Relaxed crystal structures

MnSb2 (Pa-3), relaxed in r2SCAN:
{"group": "Pa-3", "cell": {"a": 6.63}, "sites": [["Mn", "4a", 0, 0, 0], ["Sb", "8c", 0.3756, 0.3756, 0.3756]]}
